Relaxed structures from a DFT study of F on O's site in amorphous InGaZnO4

They can include metastable forms and reference structures, such as a clean host or a free molecule. Learned potentials proposed many of the starting structures, and made any amorphous part.

A periodic cell (FGa24In24O95Zn24, charge +1), relaxed in r2SCAN:
168
Lattice="12.9318 0 0 0 12.9318 0 0 0 12.9318" pbc="T T T"
O 10.564 7.839 0.019
O 11.114 1.654 0.101
In 7.758 3.528 0.143
O 4.669 8.58 0.118
Zn 2.811 8.937 0.192
O 0.146 6.258 0.332
In 6.4 7.14 0.349
Zn 11.116 6.059 0.366
O 1.798 11.889 0.403
O 7.901 1.409 0.513
O 2.517 1.618 0.536
Ga 3.324 5.466 0.674
O 7.811 5.576 0.685
O 4.94 0.878 0.809
Ga 1.381 3.01 0.842
Ga 0.442 10.785 0.852
O 1.173 9.108 1.029
In 5.624 10.184 1.112
O 4.962 5.83 1.317
In 11.014 3.268 1.529
Ga 8.674 11.6 1.466
Ga 0.561 7.487 1.616
Zn 2.949 12.865 1.596
Zn 10.414 8.622 1.747
O 2.321 4.299 1.767
O 6.807 8.626 1.891
O 6.847 11.807 1.856
O 0.021 2.66 1.979
O 8.944 3.38 1.993
O 10.866 5.355 2.222
O 9.501 10.192 2.349
O 4.128 11.272 2.303
O 2.009 6.686 2.432
In 8.748 5.479 2.542
O 9.505 12.847 2.568
F 0.059 11.026 2.664
In 8.359 1.554 2.775
O 12.224 8.139 2.815
In 5.368 0.104 2.931
Zn 5.373 5.396 3.075
O 9.406 7.466 3.099
O 6.388 1.879 3.212
O 3.178 0.786 3.307
Ga 1.537 4.983 3.346
In 7.969 8.952 3.55
Ga 0.006 2.351 3.826
O 7.153 5.056 3.844
O 2.47 9.097 3.789
Zn 0.499 9.442 3.832
Zn 3.334 2.618 3.922
O 11.144 2.745 3.856
Ga 2.983 7.376 3.867
Ga 3.725 10.479 3.943
Zn 9.901 11.5 3.902
In 11.184 6.566 3.977
O 4.751 7.002 4.039
O 1.543 3.304 4.194
O 4.57 3.986 4.222
O 12.9 5.438 4.313
O 5.358 9.751 4.364
O 0.326 0.715 4.578
Ga 2.087 0.252 4.836
In 6.44 3.183 4.848
O 2.42 5.865 4.874
O 8.362 10.499 4.878
O 8.521 2.259 5.001
O 9.518 5.188 4.957
O 5.475 12.5 4.964
O 2.661 11.473 5.055
Ga 10.033 3.345 5.158
O 7.306 7.631 5.264
Ga 5.482 8.21 5.377
O 10.656 11.995 5.543
Ga 7.679 5.789 5.582
Zn 6.563 11.026 5.606
Zn 4.272 5.542 5.719
O 0.274 9.572 5.699
O 3.099 1.505 5.8
Ga 0.901 5.395 5.96
O 11.337 7.149 5.985
Zn 12.194 12.89 6.16
O 6.186 4.859 6.321
In 4.82 0.579 6.634
O 4.372 7.406 6.601
Zn 1.608 10.738 6.564
Ga 9.418 11.13 6.639
Zn 8.089 1.246 6.663
O 6.277 2.13 6.699
Ga 12.709 8.161 6.709
O 0.569 3.783 6.776
O 7.819 12.198 6.846
O 10.492 3.54 6.907
O 6.094 9.496 6.926
O 1.025 12.591 6.958
In 10.391 5.665 7.131
O 3.393 4.537 7.195
O 0.916 6.71 7.231
O 9.611 9.361 7.206
In 2.302 2.723 7.27
O 8.411 6.195 7.33
In 7.866 8.361 7.321
In 5.292 3.735 7.981
In 4.288 8.914 8.045
O 2.532 9.999 8.031
O 11.757 1.044 8.07
O 4.097 1.934 8.305
In 12.115 3.225 8.293
O 10.216 11.606 8.3
O 5.158 12.396 8.346
O 12.438 8.66 8.45
Zn 2.818 5.842 8.572
O 8.547 1.171 8.659
O 11.562 5.295 8.761
Zn 10.815 9.756 8.774
In 0.651 0.121 8.939
In 7.163 12.318 8.877
Ga 10.252 0.381 8.957
O 1.23 2.306 9.043
Zn 12.827 6.666 9.109
O 7.284 7.745 9.194
Zn 7.719 5.856 9.326
O 3.067 7.564 9.258
O 6.672 4.149 9.535
In 1.301 9.421 9.628
Ga 4.438 0.689 9.698
O 3.992 4.465 9.699
O 0.126 11.189 9.772
O 7.744 10.69 9.921
Zn 7.5 2.349 9.996
O 5.122 9.358 9.985
O 1.289 5.402 10.135
O 11.257 2.95 10.201
O 3.072 12.361 10.176
Ga 6.917 9.115 10.381
O 6.296 0.757 10.45
O 9.256 5.848 10.529
In 2.261 3.519 10.575
O 10.22 9.309 10.594
O 0.212 7.875 10.839
O 10.279 12.819 10.757
Ga 10.081 4.249 10.916
Zn 4.086 10.831 10.916
Ga 5.269 4.56 11.032
In 4.101 7.74 11.036
O 0.168 0.662 11.069
O 3.595 1.789 11.071
Zn 9.293 10.944 11.079
Zn 11.983 11.919 11.236
O 8.755 2.96 11.311
O 2.665 9.521 11.261
O 5.594 6.312 11.41
Zn 9.236 7.626 11.403
Ga 12.158 2.226 11.642
Ga 1.05 6.442 11.655
In 2.099 0.327 11.788
Zn 11.75 8.909 11.755
O 7.548 8.439 11.963
O 0.723 3.251 12.07
O 5.895 3.228 12.174
O 5.412 11.27 12.247
Zn 9.49 0.933 12.302
O 3.494 4.078 12.354
O 2.685 6.801 12.456
In 6.539 0.03 12.576
O 10.84 4.358 12.583
O 8.585 11.892 12.607
O 11.957 10.653 12.685
Ga 4.284 2.342 12.771

A periodic cell (FGa24In24O95Zn24, charge +1), relaxed in HSE06:
168
Lattice="12.9318 0 0 0 12.9318 0 0 0 12.9318" pbc="T T T"
O 10.567 7.837 0.017
O 11.108 1.671 0.09
In 7.742 3.518 0.149
O 4.678 8.581 0.115
Zn 2.81 8.924 0.172
O 0.154 6.312 0.312
In 6.392 7.134 0.349
Zn 11.142 6.063 0.386
O 1.813 11.905 0.394
O 7.881 1.409 0.518
O 2.508 1.625 0.515
Ga 3.327 5.459 0.664
O 7.783 5.556 0.704
O 4.925 0.876 0.805
Ga 1.38 3.015 0.836
Ga 0.469 10.798 0.851
O 1.2 9.127 1.057
In 5.621 10.174 1.131
O 4.95 5.839 1.322
In 11.008 3.27 1.525
Ga 8.654 11.601 1.475
Ga 0.571 7.508 1.621
Zn 3.001 12.883 1.563
Zn 10.41 8.621 1.747
O 2.289 4.325 1.756
O 6.799 8.619 1.897
O 6.835 11.802 1.868
O 0.01 2.656 1.959
O 8.944 3.37 1.987
O 10.859 5.351 2.233
O 9.48 10.187 2.339
O 4.136 11.264 2.321
In 8.749 5.47 2.536
O 1.983 6.692 2.463
O 9.476 12.846 2.577
F 0.058 11.04 2.654
In 8.355 1.559 2.772
O 12.22 8.141 2.811
In 5.375 0.082 2.958
Zn 5.374 5.4 3.078
O 9.4 7.455 3.091
O 6.399 1.845 3.239
O 3.205 0.791 3.3
Ga 1.519 4.986 3.353
In 7.969 8.934 3.545
Ga 0.001 2.33 3.797
O 11.146 2.737 3.849
O 7.161 5.048 3.836
O 2.463 9.085 3.823
Zn 0.493 9.456 3.836
Zn 3.323 2.627 3.935
Ga 2.97 7.365 3.89
Zn 9.863 11.486 3.902
In 11.181 6.572 3.97
O 4.736 6.991 4.05
Ga 3.712 10.47 3.953
O 1.524 3.296 4.168
O 4.586 3.974 4.219
O 12.892 5.447 4.327
O 5.336 9.74 4.381
O 0.344 0.7 4.544
Ga 2.106 0.255 4.799
In 6.448 3.183 4.84
O 9.518 5.188 4.945
O 2.415 5.846 4.882
O 8.342 10.475 4.867
O 8.526 2.267 5.003
O 5.463 12.487 4.983
Ga 10.038 3.35 5.146
O 2.652 11.478 5.054
O 7.3 7.62 5.259
Ga 5.478 8.2 5.378
O 10.635 11.984 5.534
Ga 7.686 5.782 5.573
Zn 6.554 11.006 5.614
Zn 4.279 5.533 5.722
O 0.25 9.603 5.697
O 3.08 1.495 5.812
Ga 0.894 5.411 5.968
O 11.309 7.182 5.963
Zn 12.206 12.836 6.094
O 6.21 4.839 6.315
In 4.813 0.584 6.632
O 4.379 7.396 6.601
Zn 1.609 10.745 6.576
Ga 9.415 11.133 6.65
Zn 8.074 1.235 6.655
O 6.267 2.123 6.677
Ga 12.679 8.193 6.698
O 0.603 3.807 6.804
O 10.52 3.569 6.881
O 6.088 9.471 6.934
O 7.822 12.186 6.853
O 0.979 12.58 6.975
In 10.401 5.682 7.104
O 3.432 4.516 7.204
O 0.887 6.753 7.197
O 9.578 9.37 7.216
In 2.316 2.727 7.284
O 8.425 6.196 7.313
In 7.857 8.347 7.307
In 5.31 3.712 7.969
In 4.285 8.887 8.049
O 2.532 9.961 8.026
O 11.719 1.089 8.103
O 4.108 1.928 8.301
In 12.109 3.258 8.29
O 10.234 11.611 8.295
O 5.172 12.416 8.335
O 12.437 8.698 8.44
Zn 2.883 5.8 8.616
O 8.528 1.154 8.665
O 11.584 5.327 8.712
Zn 10.787 9.742 8.777
In 0.573 0.167 8.922
In 7.154 12.313 8.877
Ga 10.232 0.376 8.963
O 1.233 2.309 9.037
Zn 12.864 6.683 9.076
O 7.313 7.745 9.185
Zn 7.743 5.851 9.312
O 3.128 7.528 9.259
O 6.667 4.142 9.523
In 1.297 9.464 9.629
Ga 4.448 0.688 9.703
O 3.994 4.424 9.709
O 0.172 11.238 9.794
O 7.73 10.699 9.93
Zn 7.496 2.341 10.01
O 5.137 9.339 9.979
O 1.309 5.408 10.139
O 11.271 3.004 10.21
O 3.146 12.347 10.232
Ga 6.929 9.104 10.371
O 6.291 0.747 10.464
O 9.267 5.842 10.528
In 2.251 3.515 10.587
O 10.215 9.319 10.605
O 0.231 7.896 10.814
O 10.279 12.812 10.759
Ga 10.069 4.25 10.947
Zn 4.124 10.806 10.941
Ga 5.275 4.551 11.023
In 4.118 7.74 11.04
O 0.173 0.69 11.072
O 3.576 1.797 11.059
Zn 9.278 10.955 11.084
O 2.678 9.502 11.243
Zn 11.995 11.939 11.247
O 8.743 2.968 11.325
O 5.582 6.297 11.42
Zn 9.239 7.625 11.407
Ga 12.157 2.246 11.64
Ga 1.065 6.471 11.639
In 2.098 0.323 11.768
Zn 11.75 8.911 11.753
O 7.538 8.413 11.953
O 0.717 3.268 12.072
O 5.887 3.229 12.176
Zn 9.489 0.916 12.326
O 5.441 11.254 12.281
O 3.486 4.07 12.36
O 2.693 6.803 12.456
In 6.527 0.027 12.591
O 10.831 4.367 12.605
O 8.584 11.905 12.623
O 11.997 10.654 12.677
Ga 4.272 2.336 12.753

A periodic cell (FGa24In24O95Zn24, charge -1), relaxed in r2SCAN:
168
Lattice="12.9318 0 0 0 12.9318 0 0 0 12.9318" pbc="T T T"
O 11.097 1.627 0.081
In 7.709 3.445 0.25
O 0.036 6.401 0.331
O 4.58 8.521 0.277
Zn 2.672 8.88 0.299
Zn 11.014 6.094 0.428
In 6.307 7.004 0.41
O 1.483 11.851 0.514
O 7.906 1.343 0.572
O 2.506 1.503 0.625
O 5.005 0.879 0.734
Ga 3.212 5.436 0.717
Zn 8.887 8.673 0.695
O 7.755 5.489 0.812
Ga 1.363 2.899 0.907
Ga 0.098 10.722 1.033
O 1.054 9.116 1.187
In 5.602 10.122 1.237
O 4.875 5.729 1.343
In 11.021 3.24 1.537
Ga 8.647 11.604 1.508
O 2.172 4.303 1.783
Ga 0.374 7.51 1.819
O 6.977 8.543 1.821
Zn 2.6 12.682 1.83
O 6.818 11.817 1.85
O 12.92 2.508 2.024
O 9.307 10.001 2.006
O 8.963 3.304 2.056
O 10.889 5.285 2.233
O 2.024 6.728 2.415
O 4.115 11.275 2.367
O 9.602 12.797 2.543
In 8.8 5.395 2.682
O 12.255 10.714 2.7
In 5.315 0.191 2.822
In 8.388 1.469 2.845
O 6.405 1.95 3.123
Zn 5.324 5.403 3.12
O 9.44 7.35 3.12
O 3.219 0.823 3.331
Ga 1.488 5.029 3.373
F 1.611 11.714 3.444
Zn 10.863 11.698 3.526
In 11.471 6.924 3.618
In 8.204 8.914 3.569
Ga 12.914 2.367 3.897
O 11.106 2.675 3.9
O 7.081 5.016 3.863
Ga 2.954 7.442 3.869
Zn 0.628 9.936 3.875
Zn 3.283 2.63 4.005
O 4.733 7.069 3.989
O 2.512 9.192 3.959
Ga 3.766 10.578 4.081
O 1.511 3.34 4.217
O 4.52 4.005 4.285
O 12.839 5.406 4.336
O 5.402 9.777 4.384
O 0.33 0.769 4.709
Ga 2.089 0.179 4.828
In 6.39 3.14 4.842
O 2.395 5.917 4.883
O 8.375 10.446 4.885
O 5.67 12.621 4.859
O 8.479 2.181 5.018
O 9.392 5.09 4.991
Ga 9.982 3.289 5.183
O 7.314 7.604 5.268
Ga 5.516 8.206 5.355
O 10.737 12.019 5.389
Zn 6.614 11.042 5.49
O 3.126 11.65 5.493
Ga 7.631 5.752 5.594
O 0.379 9.725 5.75
O 3.051 1.523 5.8
Zn 4.229 5.531 5.758
O 11.381 7.283 5.765
Ga 0.858 5.439 5.961
Zn 12.176 12.899 6.25
O 6.18 4.804 6.375
Ga 9.451 11.101 6.392
In 4.693 0.403 6.548
Zn 7.967 1.159 6.626
O 4.419 7.371 6.586
Ga 12.716 8.256 6.629
O 6.16 2.041 6.669
Zn 1.728 10.8 6.705
O 0.571 3.829 6.807
O 7.822 12.135 6.82
O 10.476 3.564 6.905
In 10.448 5.742 6.875
O 6.106 9.447 6.988
O 1.022 12.601 7.044
O 9.646 9.365 7.13
O 3.382 4.502 7.236
O 0.896 6.796 7.181
In 2.255 2.697 7.29
O 8.439 6.222 7.306
In 7.903 8.377 7.335
In 5.248 3.61 7.969
O 11.721 1.101 8.071
In 4.309 8.836 8.076
O 10.284 11.645 8.09
O 2.587 9.96 8.153
O 4.017 1.849 8.326
In 12.071 3.315 8.29
O 5.109 12.348 8.33
O 12.448 8.73 8.39
O 8.484 1.13 8.644
O 11.567 5.412 8.568
Zn 2.83 5.751 8.667
Zn 10.825 9.826 8.676
In 7.115 12.265 8.823
Ga 10.205 0.354 8.882
In 0.58 0.201 8.982
Zn 12.83 6.733 9.038
O 1.175 2.345 9.073
Zn 7.768 5.732 9.142
O 3.134 7.481 9.284
O 7.611 7.768 9.341
O 6.65 4.094 9.503
Ga 4.396 0.629 9.72
O 3.98 4.389 9.75
In 1.267 9.45 9.684
O 0.144 11.228 9.771
Zn 7.461 2.283 10.027
O 5.163 9.243 10.049
O 7.717 10.715 9.973
O 11.271 2.986 10.215
O 1.253 5.381 10.165
O 3.142 12.258 10.333
O 9.218 5.669 10.407
O 6.253 0.695 10.451
Ga 6.953 9.12 10.458
O 10.188 9.323 10.466
In 2.224 3.488 10.645
O 10.278 12.795 10.686
O 0.164 7.878 10.793
Ga 10.014 4.149 10.989
Ga 5.317 4.536 11.002
Zn 9.213 7.535 10.952
Zn 4.132 10.728 11.015
O 0.18 0.654 11.102
O 3.515 1.738 11.094
In 4.048 7.708 11.121
Zn 9.33 10.967 11.057
Zn 11.991 11.907 11.244
O 2.654 9.456 11.338
O 8.708 2.851 11.373
O 5.58 6.291 11.433
Ga 12.157 2.212 11.648
Ga 0.959 6.447 11.677
Zn 11.62 8.826 11.754
In 2.084 0.203 11.902
O 7.598 8.392 12.048
O 0.695 3.223 12.146
O 5.881 3.213 12.161
Zn 9.472 0.899 12.299
O 5.499 11.118 12.304
O 3.425 4.008 12.434
O 2.622 6.756 12.462
O 10.792 4.354 12.619
O 11.854 10.578 12.585
O 8.605 11.891 12.605
In 6.557 12.881 12.573
O 10.277 7.707 12.692
Ga 4.256 2.301 12.765

A periodic cell (FGa24In24O95Zn24, charge -1), relaxed in HSE06:
168
Lattice="12.9318 0 0 0 12.9318 0 0 0 12.9318" pbc="T T T"
O 11.09 1.645 0.07
In 7.704 3.447 0.243
O 0.04 6.44 0.31
O 4.584 8.528 0.269
Zn 2.664 8.875 0.282
Zn 11.03 6.101 0.43
In 6.295 7.002 0.417
O 1.497 11.846 0.497
O 7.892 1.354 0.565
O 2.493 1.487 0.623
Ga 3.207 5.427 0.722
Zn 8.878 8.674 0.682
O 5.01 0.901 0.753
O 7.735 5.482 0.819
Ga 1.378 2.907 0.898
Ga 0.113 10.726 1.029
O 1.06 9.119 1.199
In 5.596 10.125 1.237
O 4.861 5.743 1.351
In 11.025 3.252 1.525
Ga 8.626 11.607 1.513
O 2.144 4.322 1.794
Ga 0.374 7.517 1.819
O 6.959 8.545 1.819
Zn 2.612 12.688 1.823
O 6.804 11.818 1.856
O 12.918 2.515 2.003
O 8.969 3.304 2.038
O 9.279 10.001 1.997
O 10.88 5.287 2.232
O 2.002 6.73 2.442
O 4.126 11.272 2.38
O 9.579 12.801 2.54
In 8.798 5.392 2.67
O 12.258 10.728 2.687
In 5.315 0.184 2.84
In 8.394 1.484 2.835
Zn 5.32 5.4 3.126
O 9.429 7.341 3.127
O 6.423 1.917 3.155
O 3.229 0.828 3.342
Ga 1.466 5.032 3.387
F 1.615 11.722 3.418
Zn 10.863 11.712 3.51
In 11.462 6.925 3.616
In 8.201 8.906 3.558
Ga 12.912 2.345 3.869
O 11.11 2.671 3.884
O 7.089 5.009 3.852
Ga 2.942 7.434 3.886
Zn 0.628 9.943 3.871
Zn 3.265 2.637 4.033
O 4.717 7.054 4.005
O 2.51 9.185 3.964
Ga 3.756 10.573 4.088
O 1.488 3.336 4.212
O 4.533 3.991 4.292
O 12.83 5.418 4.356
O 5.38 9.764 4.405
O 0.336 0.762 4.703
Ga 2.096 0.179 4.818
In 6.403 3.145 4.836
O 2.389 5.904 4.894
O 8.358 10.422 4.88
O 5.639 12.6 4.874
O 8.493 2.185 5.014
O 9.391 5.083 4.984
Ga 9.993 3.292 5.167
O 7.304 7.595 5.265
Ga 5.509 8.194 5.361
O 10.725 12.011 5.377
Zn 6.603 11.025 5.491
O 3.096 11.644 5.486
Ga 7.64 5.749 5.582
O 0.368 9.732 5.743
O 3.037 1.513 5.826
Zn 4.23 5.526 5.764
O 11.361 7.298 5.754
Ga 0.854 5.448 5.972
Zn 12.173 12.876 6.242
O 6.208 4.788 6.369
Ga 9.441 11.097 6.38
In 4.695 0.419 6.551
Zn 7.963 1.148 6.61
O 6.162 2.041 6.649
O 4.419 7.364 6.588
Ga 12.694 8.272 6.62
Zn 1.722 10.796 6.717
O 7.822 12.128 6.819
O 10.519 3.58 6.872
O 0.613 3.854 6.851
In 10.457 5.746 6.853
O 6.1 9.421 7.003
O 9.617 9.373 7.132
O 0.993 12.586 7.066
O 0.87 6.822 7.162
In 2.278 2.704 7.316
O 3.425 4.486 7.257
O 8.458 6.226 7.289
In 7.896 8.366 7.32
In 5.272 3.598 7.955
O 11.706 1.119 8.088
In 4.308 8.809 8.083
O 10.294 11.649 8.072
O 2.58 9.915 8.15
O 4.043 1.858 8.333
In 12.074 3.332 8.286
O 5.121 12.372 8.322
O 12.44 8.754 8.38
O 11.573 5.423 8.541
O 8.479 1.112 8.643
Zn 2.87 5.713 8.715
Zn 10.799 9.819 8.671
In 7.111 12.262 8.816
Ga 10.2 0.343 8.88
In 0.551 0.223 8.978
Zn 12.837 6.745 9.017
O 1.192 2.338 9.079
Zn 7.802 5.734 9.122
O 3.201 7.443 9.291
O 7.616 7.769 9.324
O 6.658 4.093 9.485
Ga 4.407 0.636 9.73
In 1.258 9.474 9.685
O 3.989 4.358 9.783
O 0.18 11.256 9.786
Zn 7.476 2.268 10.028
O 7.699 10.723 9.971
O 5.17 9.237 10.051
O 11.284 3.012 10.214
O 1.274 5.376 10.174
O 9.233 5.669 10.4
Ga 6.959 9.113 10.441
O 3.178 12.264 10.361
O 6.255 0.695 10.461
O 10.178 9.333 10.47
In 2.228 3.48 10.667
O 10.278 12.786 10.682
O 0.176 7.884 10.77
Ga 10.02 4.154 10.996
Ga 5.365 4.541 10.972
Zn 9.21 7.534 10.958
Zn 4.144 10.717 11.022
O 0.185 0.665 11.102
O 3.512 1.738 11.101
In 4.062 7.709 11.13
Zn 9.309 10.98 11.054
Zn 12 11.913 11.245
O 2.658 9.44 11.32
O 8.702 2.874 11.373
O 5.58 6.287 11.445
Ga 12.158 2.218 11.642
Ga 0.975 6.464 11.664
Zn 11.616 8.828 11.746
In 2.081 0.204 11.894
O 7.592 8.389 12.038
O 0.692 3.219 12.145
O 5.869 3.241 12.172
Zn 9.472 0.888 12.318
O 5.492 11.134 12.329
O 3.372 3.97 12.485
O 2.631 6.75 12.464
O 10.796 4.364 12.621
O 11.878 10.575 12.577
O 8.593 11.904 12.614
In 6.542 12.889 12.59
O 10.275 7.709 12.689
Ga 4.253 2.301 12.765
